Relaxed surfaces of AlGa2AsSe3 (P1)

Miller indices refer to the conventional cell with roughly a = 5.6 Å, b = 5.6 Å, c = 6.7 Å, alpha = 65.3°, beta = 65.3°, gamma = 90.0°. A slab's termination, or an adsorbate's site, needn't be the most stable one. Unless it was free, the lattice is the bulk crystal's, which may come from another functional.

A (010) slab (3 Al, 3 As, 6 Ga and 9 Se atoms), relaxed in r2SCAN with the first 7 atoms held:
21
Lattice="5.5269 0 0 -2.7427 6.2108 0 0 0 27.5508" pbc="T T F"
Se 4.118 3.174 11.908
Al 2.835 1.198 12.557
As 1.591 5.537 12.903
Ga 0.124 3.834 13.727
Se 1.467 1.891 14.454
Ga 2.743 6.186 14.904
Se -1.355 4.3 15.643
Se -1.435 5.67 6.932
As 4.308 1.868 7.908
Al 3.127 3.939 8.108
Ga 2.759 0.182 8.674
Se 1.332 4.437 9.569
Ga -0.059 2.422 9.962
Se 1.385 0.591 10.699
Se 4.162 0.674 16.856
Al 0.107 4.966 17.492
As 1.461 2.992 17.808
Ga 0.073 1.281 18.8
Ga 3.061 3.44 19.44
Se -1.238 5.561 19.448
Se 4.201 1.808 20.659

A (101) slab (3 Al, 3 As, 6 Ga and 9 Se atoms), relaxed in r2SCAN with the first 7 atoms held:
21
Lattice="5.5263 0 0 -2.7448 6.212 0 0 0 27.5426" pbc="T T F"
Se 1.515 3.147 11.907
Al 2.891 1.248 12.585
Se -1.317 5.565 13.072
Ga 0.017 3.622 13.806
As 4.046 1.931 14.603
Ga 0.02 0.094 14.963
Se 1.543 4.279 15.635
Se 1.471 5.636 6.867
Se 1.396 1.888 8.076
Al 2.568 3.986 8.056
Ga 0.079 6.169 8.735
As -1.355 4.486 9.706
Ga 0.001 2.543 10.044
Se 4.251 0.568 10.679
Se 1.507 0.637 16.843
Al 0.163 5.007 17.539
Se -1.176 3.024 17.97
Ga 0.123 1.065 18.865
Ga 2.517 3.566 19.426
As 1.319 5.607 19.61
Se 1.625 1.746 20.575

A (100) slab (6 Al, 6 As, 12 Ga and 18 Se atoms), relaxed in r2SCAN with the first 20 atoms held:
42
Lattice="6.7615 0 0 -2.3008 10.1125 0 0 0 28.8128" pbc="T T F"
Se 2.119 0.563 11.379
Se 4.349 5.619 11.379
Ga 4.477 1.061 11.928
Ga -0.055 6.118 11.928
Se 1.022 3.991 12.607
Se 3.253 9.047 12.607
Ga 3.275 4.634 13.373
Ga -1.256 9.691 13.373
Se 4.358 2.49 13.95
Se -0.174 7.546 13.95
Al -0.085 2.975 14.531
Al 2.145 8.031 14.531
As 1.299 1.102 15.202
As 3.529 6.158 15.202
Se -0.183 4.618 16.337
Se 2.047 9.675 16.337
Ga 6.706 0.061 16.885
Ga 2.174 5.117 16.885
Se 3.251 2.99 17.565
Se -1.28 8.047 17.565
Ga 3.344 6.64 7.497
Se 1.058 9.99 7.589
Se 5.502 4.992 7.663
Se 4.538 8.695 8.585
Se 2.165 3.467 8.697
Ga 0.877 5.422 8.716
Ga 5.285 0.356 8.766
Al 4.345 3.932 9.521
Al -0.032 9.067 9.477
As 5.826 2.116 10.252
As 1.287 7.179 10.267
Ga 5.445 3.714 18.325
Ga 0.994 8.732 18.34
Se 1.878 6.506 18.909
Se 0.053 1.587 18.987
Al 4.211 6.919 19.502
Al 2.49 2.238 19.65
As 3.33 0.028 20.357
As 5.223 4.855 20.431
Ga -1.278 9.684 20.395
Se 3.137 3.878 21.253
Se 3.968 8.344 21.403
